Relaxed structures: Fd-3m C(100) on I-42d AgGaS2(101)

10 cells of C(100) on 2 of AgGaS2(101), with [01-3] along [010]; the film is strained by +4.9% and +1.9% in the plane and −0.7% along its normal. The learned potential PET-MAD placed the film on the substrate, for up to three pairs of terminations. DFT then relaxed up to 6 Å on each side of the interface, with the rest of the substrate held and the rest of the film rigid, and the same atoms of each slab alone.

The interface (Ag20C160Ga20H20S40), relaxed in r2SCAN+rVV10:
260
Lattice="5.7346 0 0 0 11.8003 0 0 0 53.76" pbc="T T F"
S 0.87 5.686 7.185
S 3.737 11.586 7.185
Ag 2.686 4.28 7.645
Ag 5.554 10.181 7.645
Ag 5.454 1.109 8.429
Ag 2.586 7.009 8.429
S 4.417 3.369 8.959
S 1.55 9.27 8.959
Ga 0.081 5.209 9.222
Ga 2.948 11.109 9.222
S 1.679 1.091 9.95
S 4.546 6.991 9.95
Ga 2.863 2.936 10.602
Ga 5.731 8.836 10.602
S 1.426 4.65 11.019
S 4.293 10.55 11.019
Ag 0.019 0.664 11.824
Ag 2.886 6.564 11.824
S 4.084 2.476 12.466
S 1.216 8.376 12.466
Ag 0 4.3 13.093
Ag 2.867 10.2 13.093
S 1.434 0.329 13.909
S 4.301 6.229 13.909
Ga 2.867 2.046 14.346
Ga 0 7.947 14.346
S 1.651 3.87 14.973
S 4.518 9.77 14.973
Ga 2.867 5.693 15.599
Ga 0 11.593 15.599
S 4.301 1.511 16.036
S 1.434 7.411 16.036
Ag 0 3.44 16.852
Ag 2.867 9.34 16.852
S 4.084 5.263 17.478
S 1.216 11.163 17.478
Ag 2.867 1.186 18.105
Ag 0 7.087 18.105
S 1.434 3.115 18.921
S 4.301 9.015 18.921
Ga 2.867 4.833 19.358
Ga 0 10.733 19.358
S 4.518 0.756 19.984
S 1.651 6.657 19.984
Ga 0 2.58 20.611
Ga 2.867 8.48 20.611
S 4.301 4.298 21.047
S 1.434 10.198 21.047
Ag 2.867 0.326 21.864
Ag 0 6.227 21.864
S 1.216 2.15 22.49
S 4.084 8.05 22.49
Ag 2.867 3.973 23.117
Ag 0 9.873 23.117
S 4.301 0.002 23.933
S 1.434 5.902 23.933
Ga 0 1.72 24.37
Ga 2.867 7.62 24.37
S 4.518 3.543 24.996
S 1.651 9.443 24.996
Ga 0 5.367 25.623
Ga 2.867 11.267 25.623
S 1.498 1.275 26
S 4.352 7.133 26.06
Ag 2.83 3.259 26.925
Ag 5.693 9.298 26.857
S 1.129 5.064 27.571
S 3.769 10.688 27.594
Ag 5.653 0.389 27.701
Ag 2.825 6.986 27.98
S 4.452 2.625 28.814
S 1.375 8.673 29.106
Ga 5.616 4.434 29.404
S 1.485 0.58 29.698
Ga 2.316 10.356 30.313
Ga 2.907 2.155 30.381
S 4.348 6.191 30.372
S 1.914 4.336 30.526
Ga 0.383 7.719 30.873
S 4.676 10.626 31.009
C 5.341 9.194 32.142
C 3.278 1.648 32.236
C 1.694 4.889 32.243
C 4.02 6.165 32.243
C 4.057 0.038 32.325
C 0.979 6.447 32.299
C 1.961 10.309 32.254
C 0.536 1.461 32.442
C 5.644 2.724 32.409
C 3.264 7.627 32.397
C 3.041 5.146 33.016
C 0.785 9.784 33.007
C 5.318 0.415 33.127
C 1.95 1.505 33.08
C 4.264 2.545 33.065
C 0.79 3.859 33.073
C 5.391 6.234 33.095
C 1.989 7.31 33.14
C 4.247 8.557 33.083
C 3.009 10.982 33.102
C 3.662 3.85 33.872
C 0.201 10.969 33.945
C 2.428 0.31 34.017
C 1.458 2.733 34.005
C 0.14 4.996 33.975
C 4.877 7.415 34.017
C 1.378 8.539 33.954
C 3.654 9.742 33.961
C 4.769 1.49 34.099
C 2.521 6.203 34.067
C 4.782 4.429 34.842
C 2.51 9.161 34.846
C 4.798 10.35 34.84
C 3.62 0.902 34.916
C 0.224 2.097 34.91
C 2.544 3.289 34.86
C 1.352 5.603 34.887
C 3.681 6.802 34.898
C 0.245 7.987 34.878
C 1.328 11.525 34.878
C 5.387 9.168 35.749
C 0.784 0.908 35.771
C 3.083 2.093 35.77
C 5.373 3.266 35.76
C 1.941 4.444 35.761
C 4.229 5.618 35.759
C 0.793 6.796 35.765
C 3.089 7.984 35.758
C 1.924 10.339 35.75
C 4.215 11.519 35.76
C 5.375 0.314 36.643
C 1.934 1.494 36.643
C 4.228 2.674 36.643
C 0.787 3.854 36.643
C 3.081 5.034 36.643
C 5.375 6.214 36.643
C 1.934 7.394 36.643
C 4.228 8.574 36.643
C 0.787 9.754 36.643
C 3.081 10.934 36.643
C 2.508 0.314 37.527
C 4.802 1.494 37.527
C 1.361 2.674 37.527
C 3.655 3.854 37.527
C 0.214 5.034 37.527
C 2.508 6.214 37.527
C 4.802 7.394 37.527
C 1.361 8.574 37.527
C 3.655 9.754 37.527
C 0.214 10.934 37.527
C 3.654 0.904 38.409
C 0.214 2.084 38.409
C 2.507 3.264 38.409
C 4.801 4.444 38.409
C 1.361 5.624 38.409
C 3.654 6.804 38.409
C 0.214 7.984 38.409
C 2.507 9.164 38.409
C 4.801 10.344 38.409
C 1.361 11.524 38.409
C 0.788 0.904 39.293
C 3.082 2.084 39.293
C 5.375 3.264 39.293
C 1.935 4.444 39.293
C 4.229 5.624 39.293
C 0.788 6.804 39.293
C 3.082 7.984 39.293
C 5.375 9.164 39.293
C 1.935 10.344 39.293
C 4.229 11.524 39.293
C 5.375 0.314 40.176
C 1.934 1.494 40.176
C 4.228 2.674 40.176
C 0.787 3.854 40.176
C 3.081 5.034 40.176
C 5.375 6.214 40.176
C 1.934 7.394 40.176
C 4.228 8.574 40.176
C 0.787 9.754 40.176
C 3.081 10.934 40.176
C 2.508 0.314 41.059
C 4.802 1.494 41.059
C 1.361 2.674 41.059
C 3.655 3.854 41.059
C 0.214 5.034 41.059
C 2.508 6.214 41.059
C 4.802 7.394 41.059
C 1.361 8.574 41.059
C 3.655 9.754 41.059
C 0.214 10.934 41.059
C 3.655 0.904 41.938
C 0.214 2.084 41.938
C 2.508 3.264 41.938
C 4.802 4.444 41.938
C 1.361 5.624 41.938
C 3.655 6.804 41.938
C 0.214 7.984 41.938
C 2.508 9.164 41.938
C 4.802 10.344 41.938
C 1.361 11.524 41.938
C 0.789 0.904 42.82
C 3.082 2.084 42.82
C 5.376 3.264 42.82
C 1.935 4.444 42.82
C 4.229 5.624 42.82
C 0.789 6.804 42.82
C 3.082 7.984 42.82
C 5.376 9.164 42.82
C 1.935 10.344 42.82
C 4.229 11.524 42.82
C 5.375 0.316 43.696
C 1.934 1.496 43.696
C 4.228 2.676 43.696
C 0.787 3.856 43.696
C 3.081 5.036 43.696
C 5.375 6.216 43.696
C 1.934 7.396 43.696
C 4.228 8.576 43.696
C 0.787 9.756 43.696
C 3.081 10.936 43.696
C 2.507 0.32 44.59
C 4.801 1.5 44.59
C 1.36 2.68 44.59
C 3.654 3.86 44.59
C 0.213 5.04 44.59
C 2.507 6.22 44.59
C 4.801 7.4 44.59
C 1.36 8.58 44.59
C 3.654 9.76 44.59
C 0.213 10.94 44.59
C 3.719 0.775 45.421
C 0.279 1.955 45.421
C 2.572 3.135 45.421
C 4.866 4.315 45.421
C 1.426 5.495 45.421
C 3.719 6.676 45.421
C 0.279 7.856 45.421
C 2.572 9.036 45.421
C 4.866 10.216 45.421
C 1.426 11.396 45.421
H 0.758 1.077 45.71
H 3.052 2.257 45.71
H 5.346 3.437 45.71
H 1.905 4.617 45.71
H 4.199 5.797 45.71
H 0.758 6.977 45.71
H 3.052 8.157 45.71
H 5.346 9.337 45.71
H 1.905 10.517 45.71
H 4.199 11.697 45.71
H 3.493 1.171 46.409
H 0.052 2.352 46.409
H 2.346 3.532 46.409
H 4.64 4.712 46.409
H 1.199 5.892 46.409
H 3.493 7.072 46.409
H 0.052 8.252 46.409
H 2.346 9.432 46.409
H 4.64 10.612 46.409
H 1.199 11.792 46.409

The strained slab of Fd-3m C(100) alone (C160H20), relaxed in r2SCAN+rVV10:
180
Lattice="5.7346 0 0 0 11.8003 0 0 0 28" pbc="T T F"
C 2.748 2.286 6.924
C 2.748 8.188 6.923
C 0.862 0.38 7.08
C 4.853 3.871 7.097
C 1.465 5.035 7.099
C 4.247 5.118 7.089
C 0.864 6.28 7.08
C 4.852 9.772 7.096
C 1.463 10.935 7.097
C 4.246 11.02 7.088
C 5.21 0.247 7.742
C 1.81 1.458 7.697
C 3.929 2.748 7.69
C 5.211 6.146 7.742
C 1.811 7.358 7.697
C 3.929 8.648 7.689
C 0.506 4.013 7.752
C 2.855 5.08 7.762
C 0.505 9.914 7.753
C 2.853 10.979 7.76
C 4.608 1.528 8.559
C 1.116 2.748 8.572
C 4.607 7.428 8.558
C 1.116 8.649 8.57
C 2.385 0.379 8.7
C 3.331 3.888 8.699
C 2.386 6.28 8.7
C 3.329 9.789 8.698
C 5.727 5.083 8.793
C 5.725 10.984 8.793
C 3.477 0.962 9.54
C 5.731 2.123 9.47
C 2.246 3.294 9.541
C 3.478 6.863 9.541
C 5.731 8.023 9.469
C 2.245 9.193 9.54
C 4.555 4.483 9.593
C 1.169 5.676 9.595
C 4.553 10.384 9.592
C 1.169 11.575 9.595
C 0.58 0.957 10.424
C 2.862 2.128 10.426
C 5.145 3.302 10.423
C 1.71 4.488 10.45
C 4.011 5.673 10.449
C 0.58 6.857 10.425
C 2.862 8.029 10.426
C 5.145 9.202 10.422
C 1.711 10.387 10.449
C 4.011 11.573 10.448
C 5.155 0.359 11.317
C 1.715 1.539 11.317
C 4.008 2.719 11.317
C 0.568 3.899 11.317
C 2.862 5.079 11.317
C 5.155 6.259 11.317
C 1.715 7.439 11.317
C 4.008 8.619 11.317
C 0.568 9.799 11.317
C 2.862 10.979 11.317
C 2.289 0.359 12.201
C 4.583 1.539 12.201
C 1.142 2.719 12.201
C 3.436 3.899 12.201
C 5.729 5.079 12.201
C 2.289 6.26 12.201
C 4.583 7.44 12.201
C 1.142 8.62 12.201
C 3.436 9.8 12.201
C 5.729 10.98 12.201
C 3.435 0.949 13.083
C 5.729 2.129 13.083
C 2.288 3.309 13.083
C 4.582 4.489 13.083
C 1.141 5.669 13.083
C 3.435 6.849 13.083
C 5.729 8.029 13.083
C 2.288 9.209 13.083
C 4.582 10.389 13.083
C 1.141 11.569 13.083
C 0.568 0.949 13.967
C 2.862 2.129 13.967
C 5.156 3.309 13.967
C 1.715 4.489 13.967
C 4.009 5.67 13.967
C 0.568 6.85 13.967
C 2.862 8.03 13.967
C 5.156 9.21 13.967
C 1.715 10.39 13.967
C 4.009 11.57 13.967
C 5.155 0.359 14.85
C 1.715 1.539 14.85
C 4.008 2.719 14.85
C 0.568 3.899 14.85
C 2.862 5.079 14.85
C 5.155 6.259 14.85
C 1.715 7.439 14.85
C 4.008 8.619 14.85
C 0.568 9.799 14.85
C 2.862 10.979 14.85
C 2.289 0.359 15.733
C 4.583 1.539 15.733
C 1.142 2.719 15.733
C 3.436 3.899 15.733
C 5.729 5.079 15.733
C 2.289 6.26 15.733
C 4.583 7.44 15.733
C 1.142 8.62 15.733
C 3.436 9.8 15.733
C 5.729 10.98 15.733
C 3.436 0.949 16.612
C 5.73 2.129 16.612
C 2.289 3.309 16.612
C 4.583 4.489 16.612
C 1.142 5.669 16.612
C 3.436 6.849 16.612
C 5.73 8.03 16.612
C 2.289 9.21 16.612
C 4.583 10.389 16.612
C 1.142 11.57 16.612
C 0.569 0.949 17.494
C 2.863 2.129 17.494
C 5.157 3.309 17.494
C 1.716 4.489 17.494
C 4.01 5.669 17.494
C 0.569 6.849 17.494
C 2.863 8.029 17.494
C 5.157 9.209 17.494
C 1.716 10.389 17.494
C 4.01 11.569 17.494
C 5.155 0.361 18.37
C 1.715 1.541 18.37
C 4.008 2.721 18.37
C 0.568 3.901 18.37
C 2.861 5.081 18.37
C 5.155 6.261 18.37
C 1.715 7.441 18.37
C 4.008 8.621 18.37
C 0.568 9.802 18.37
C 2.861 10.982 18.37
C 2.288 0.365 19.264
C 4.581 1.545 19.264
C 1.141 2.725 19.264
C 3.434 3.906 19.264
C 5.728 5.085 19.264
C 2.288 6.266 19.264
C 4.581 7.446 19.264
C 1.141 8.626 19.264
C 3.434 9.806 19.264
C 5.728 10.986 19.264
C 3.5 0.821 20.095
C 0.059 2.001 20.095
C 2.353 3.181 20.095
C 4.647 4.361 20.095
C 1.206 5.541 20.095
C 3.5 6.721 20.095
C 0.059 7.901 20.095
C 2.353 9.081 20.095
C 4.647 10.261 20.095
C 1.206 11.441 20.095
H 0.539 1.122 20.384
H 2.833 2.302 20.384
H 5.126 3.482 20.384
H 1.686 4.662 20.384
H 3.979 5.842 20.384
H 0.539 7.022 20.384
H 2.833 8.202 20.384
H 5.126 9.382 20.384
H 1.686 10.562 20.384
H 3.979 11.742 20.384
H 0.98 0.037 21.083
H 3.274 1.217 21.083
H 5.568 2.397 21.083
H 2.127 3.577 21.083
H 4.421 4.757 21.083
H 0.98 5.937 21.083
H 3.274 7.117 21.083
H 5.568 8.297 21.083
H 2.127 9.477 21.083
H 4.421 10.657 21.083

The interface (Ag20C160Ga20H20S40), relaxed in r2SCAN+rVV10:
260
Lattice="5.7346 0 0 0 11.8003 0 0 0 53.76" pbc="T T F"
S 4.384 3.413 7.176
S 1.516 9.313 7.176
S 1.589 1.16 7.972
S 4.456 7.06 7.972
Ga 5.394 5.062 8.187
Ga 2.527 10.963 8.187
Ga 2.873 2.864 8.742
Ga 0.005 8.764 8.742
S 1.555 4.713 9.302
S 4.422 10.613 9.302
Ag 0.126 0.816 10.011
Ag 2.994 6.716 10.011
S 4.058 2.475 10.681
S 1.191 8.375 10.681
Ag 5.728 4.291 11.275
Ag 2.861 10.191 11.275
S 1.434 0.329 12.129
S 4.301 6.229 12.129
Ga 2.867 2.046 12.566
Ga 0 7.947 12.566
S 1.651 3.87 13.192
S 4.518 9.77 13.192
Ga 2.867 5.693 13.819
Ga 0 11.593 13.819
S 4.301 1.511 14.256
S 1.434 7.411 14.256
Ag 0 3.44 15.072
Ag 2.867 9.34 15.072
S 4.084 5.263 15.698
S 1.216 11.163 15.698
Ag 2.867 1.186 16.325
Ag 0 7.087 16.325
S 1.434 3.115 17.141
S 4.301 9.015 17.141
Ga 2.867 4.833 17.578
Ga 0 10.733 17.578
S 4.518 0.756 18.204
S 1.651 6.657 18.204
Ga 0 2.58 18.831
Ga 2.867 8.48 18.831
S 4.301 4.298 19.267
S 1.434 10.198 19.267
Ag 2.867 0.326 20.084
Ag 0 6.227 20.084
S 1.216 2.15 20.71
S 4.084 8.05 20.71
Ag 2.867 3.973 21.337
Ag 0 9.873 21.337
S 4.301 0.002 22.153
S 1.434 5.902 22.153
Ga 0 1.72 22.59
Ga 2.867 7.62 22.59
S 4.518 3.543 23.216
S 1.651 9.443 23.216
Ga 0 5.367 23.843
Ga 2.867 11.267 23.843
S 1.434 1.184 24.279
S 4.301 7.085 24.279
Ag 2.867 3.113 25.096
Ag 0 9.014 25.096
S 1.216 4.937 25.722
S 4.084 10.837 25.722
Ag 2.808 6.82 26.298
Ag 0.087 0.821 26.439
S 4.255 2.727 27.21
S 1.43 8.687 27.254
Ga 5.671 4.478 27.539
Ga 2.869 10.453 27.598
S 4.433 6.308 28.193
S 1.632 0.402 28.418
Ga 2.773 2.324 28.944
Ga 5.661 8.087 28.927
S 1.462 4.154 29.184
S 4.498 10.034 29.172
Ag 3.392 5.865 30.387
Ag 2.506 9.574 30.535
S 1.276 7.399 30.692
S 4 1.666 30.843
Ag 0.264 11.642 30.781
Ag 5.498 3.786 30.906
C 0.978 1.256 32.305
C 4.446 2.563 32.331
C 0.78 6.812 32.404
C 0.039 5.262 32.462
C 3.083 5.555 32.51
C 4.701 8.922 32.538
C 5.354 10.253 32.548
C 2.423 4.228 32.591
C 2.359 10.087 32.601
C 2.989 11.374 32.63
C 5.601 1.889 33.143
C 2.055 0.675 33.186
C 3.351 3.175 33.206
C 2.105 6.548 33.234
C 5.59 7.83 33.223
C 1.059 4.401 33.27
C 4.46 5.464 33.269
C 3.347 9.088 33.27
C 0.977 10.151 33.296
C 4.372 11.225 33.282
C 4.97 0.702 34.09
C 2.711 1.924 34.064
C 0.456 3.126 34.084
C 4.95 6.683 34.145
C 2.725 7.817 34.062
C 3.964 4.274 34.193
C 0.511 8.939 34.175
C 1.467 11.358 34.206
C 1.568 5.493 34.255
C 3.861 10.155 34.296
C 0.376 0.153 35.042
C 3.847 1.325 34.977
C 1.576 2.514 34.981
C 5.055 3.68 35.039
C 3.85 7.244 35.017
C 1.602 8.386 35.035
C 2.747 4.878 35.071
C 0.409 6.071 35.067
C 5.032 9.568 35.089
C 2.687 10.764 35.095
C 3.273 0.154 35.924
C 0.981 1.334 35.907
C 4.448 2.5 35.906
C 2.156 3.689 35.917
C 5.59 4.874 35.936
C 3.295 6.057 35.93
C 1.001 7.23 35.933
C 4.438 8.406 35.934
C 2.143 9.581 35.943
C 5.581 10.765 35.944
C 2.143 0.739 36.811
C 5.584 1.919 36.811
C 3.29 3.099 36.811
C 0.996 4.279 36.811
C 4.437 5.459 36.811
C 2.143 6.639 36.811
C 5.584 7.819 36.811
C 3.29 8.999 36.811
C 0.996 10.179 36.811
C 4.437 11.359 36.811
C 5.011 0.739 37.694
C 2.717 1.919 37.694
C 0.423 3.099 37.694
C 3.864 4.279 37.694
C 1.57 5.459 37.694
C 5.011 6.639 37.694
C 2.717 7.819 37.694
C 0.423 8.999 37.694
C 3.864 10.179 37.694
C 1.57 11.359 37.694
C 0.423 0.149 38.577
C 3.864 1.329 38.577
C 1.57 2.509 38.577
C 5.01 3.689 38.577
C 2.717 4.869 38.577
C 0.423 6.049 38.577
C 3.864 7.229 38.577
C 1.57 8.409 38.577
C 5.01 9.589 38.577
C 2.717 10.769 38.577
C 3.291 0.148 39.461
C 0.997 1.329 39.461
C 4.438 2.509 39.461
C 2.144 3.689 39.461
C 5.585 4.869 39.461
C 3.291 6.049 39.461
C 0.997 7.229 39.461
C 4.438 8.409 39.461
C 2.144 9.589 39.461
C 5.585 10.769 39.461
C 2.143 0.739 40.343
C 5.584 1.919 40.343
C 3.29 3.099 40.343
C 0.996 4.279 40.343
C 4.437 5.459 40.343
C 2.143 6.639 40.343
C 5.584 7.819 40.343
C 3.29 8.999 40.343
C 0.996 10.179 40.343
C 4.437 11.359 40.343
C 5.011 0.739 41.227
C 2.717 1.919 41.227
C 0.423 3.099 41.227
C 3.864 4.279 41.227
C 1.57 5.459 41.227
C 5.011 6.639 41.227
C 2.717 7.819 41.227
C 0.423 8.999 41.227
C 3.864 10.179 41.227
C 1.57 11.359 41.227
C 0.423 0.148 42.106
C 3.864 1.329 42.106
C 1.57 2.509 42.106
C 5.011 3.689 42.106
C 2.717 4.869 42.106
C 0.423 6.049 42.106
C 3.864 7.229 42.106
C 1.57 8.409 42.106
C 5.011 9.589 42.106
C 2.717 10.769 42.106
C 3.291 0.149 42.987
C 0.998 1.329 42.987
C 4.438 2.509 42.987
C 2.144 3.689 42.987
C 5.585 4.869 42.987
C 3.291 6.049 42.987
C 0.998 7.229 42.987
C 4.438 8.409 42.987
C 2.144 9.589 42.987
C 5.585 10.769 42.987
C 2.143 0.737 43.864
C 5.584 1.917 43.864
C 3.29 3.097 43.864
C 0.996 4.277 43.864
C 4.437 5.457 43.864
C 2.143 6.637 43.864
C 5.584 7.817 43.864
C 3.29 8.997 43.864
C 0.996 10.177 43.864
C 4.437 11.357 43.864
C 5.01 0.732 44.758
C 2.716 1.912 44.758
C 0.422 3.093 44.758
C 3.863 4.272 44.758
C 1.569 5.452 44.758
C 5.01 6.633 44.758
C 2.716 7.813 44.758
C 0.422 8.993 44.758
C 3.863 10.173 44.758
C 1.569 11.353 44.758
C 0.488 0.277 45.589
C 3.929 1.457 45.589
C 1.635 2.637 45.589
C 5.075 3.817 45.589
C 2.782 4.997 45.589
C 0.488 6.177 45.589
C 3.929 7.357 45.589
C 1.635 8.537 45.589
C 5.075 9.717 45.589
C 2.782 10.897 45.589
H 0.967 1.156 45.878
H 4.408 2.336 45.878
H 2.114 3.516 45.878
H 5.555 4.696 45.878
H 3.261 5.876 45.878
H 0.967 7.056 45.878
H 4.408 8.236 45.878
H 2.114 9.416 45.878
H 5.555 10.596 45.878
H 3.261 11.776 45.878
H 3.702 1.061 46.577
H 1.408 2.241 46.577
H 4.849 3.421 46.577
H 2.555 4.601 46.577
H 0.262 5.781 46.577
H 3.702 6.961 46.577
H 1.408 8.141 46.577
H 4.849 9.321 46.577
H 2.555 10.501 46.577
H 0.262 11.681 46.577
